Relaxed point defects in TaInHf3Sn3Ni4 (P-4m2)

Each is one defect in a periodic cell, named by the atoms that it adds and removes. Nearby atoms may have rearranged, and its site needn't be the most stable one. Unless it was free, the lattice is the bulk crystal's, which may come from another functional.

One Ni vacancy (Hf24In8Ni31Sn24Ta8), relaxed in r2SCAN:
95
Lattice="-8.5474 -8.5474 0 8.5474 -8.5474 0 0 25.6421 12.0838" pbc="T T T"
Ta 0 -12.823 0.004
In -2.137 -10.684 0
In 2.137 -10.684 0
Ta 0 -8.551 0.002
In -6.411 -6.411 0.001
In 6.411 -6.411 0.001
Ta 0 -4.27 0.002
In -2.137 -2.137 0
In 2.137 -2.137 0
Ta 0 0.002 0.004
Ni 0 -10.689 1.471
Ni -4.27 -6.411 1.465
Ni 0 -6.411 1.46
Ni 4.27 -6.411 1.465
Ni -4.274 -2.137 1.468
Ni 0 -2.132 1.471
Ni 4.274 -2.137 1.468
Ni 0 2.137 1.473
Sn 0 -8.548 2.986
Hf -2.136 -6.411 3.004
Hf 2.136 -6.411 3.004
Sn -4.274 -4.273 2.987
Sn 0 -4.273 2.986
Sn 4.274 -4.273 2.987
Hf -6.411 -2.14 3.012
Hf -2.136 -2.134 3.012
Hf 2.136 -2.134 3.012
Hf 6.411 -2.14 3.012
Sn -4.273 -0.001 2.987
Sn 0 0.003 3.004
Sn 4.273 -0.001 2.987
Hf -2.14 2.137 3.009
Hf 2.14 2.137 3.009
Sn 0 4.271 3.004
Ni -2.136 -4.271 4.517
Ni 2.136 -4.271 4.517
Ni -6.411 -0.003 4.517
Ni -2.13 -0.001 4.52
Ni 2.13 -0.001 4.52
Ni 6.411 -0.003 4.517
Ni -2.13 4.275 4.52
Ni 2.13 4.275 4.52
Sn -2.126 -2.124 6.043
Sn 2.126 -2.124 6.043
Sn -6.409 2.137 6.041
Sn -2.133 2.137 6.045
Sn 2.133 2.137 6.045
Sn 6.409 2.137 6.041
Hf -4.278 4.277 6.042
Hf 4.278 4.277 6.042
Sn -2.126 6.398 6.043
Sn 2.126 6.398 6.043
Hf -4.27 8.544 6.042
Hf 0 8.545 6.045
Hf 4.27 8.544 6.042
Hf 0 12.823 6.045
Hf 0 0.07 6.096
Hf 0 4.204 6.096
Ni -4.274 6.411 7.568
Ni 0 6.407 7.564
Ni 4.274 6.411 7.568
Ni -4.28 10.684 7.572
Ni 0 10.684 7.568
Ni 4.28 10.684 7.572
Ni 0 14.962 7.564
Hf -6.49 10.684 9.021
Hf 6.49 10.684 9.021
Sn 0 4.275 9.097
Hf -2.142 6.416 9.075
Hf 2.142 6.416 9.075
Sn 0 8.547 9.098
Sn -4.288 8.561 9.096
Sn 4.288 8.561 9.096
Hf -2.14 10.684 9.071
Hf 2.14 10.684 9.071
Sn -4.288 12.808 9.096
Sn 0 12.821 9.098
Sn 4.288 12.808 9.096
Hf -2.142 14.952 9.075
Hf 2.142 14.952 9.075
Sn 0 17.094 9.097
Ni -2.14 8.549 10.615
Ni 2.14 8.549 10.615
Ni -6.41 12.818 10.612
Ni -2.14 12.82 10.615
Ni 2.14 12.82 10.615
Ni 6.41 12.818 10.612
Ni -2.137 17.098 10.612
Ni 2.137 17.098 10.612
Ta -4.276 12.822 12.081
Ta 4.276 12.822 12.081
Ta -4.271 17.094 12.081
Ta 4.271 17.094 12.081
In -2.137 19.232 12.064
In 2.137 19.232 12.064
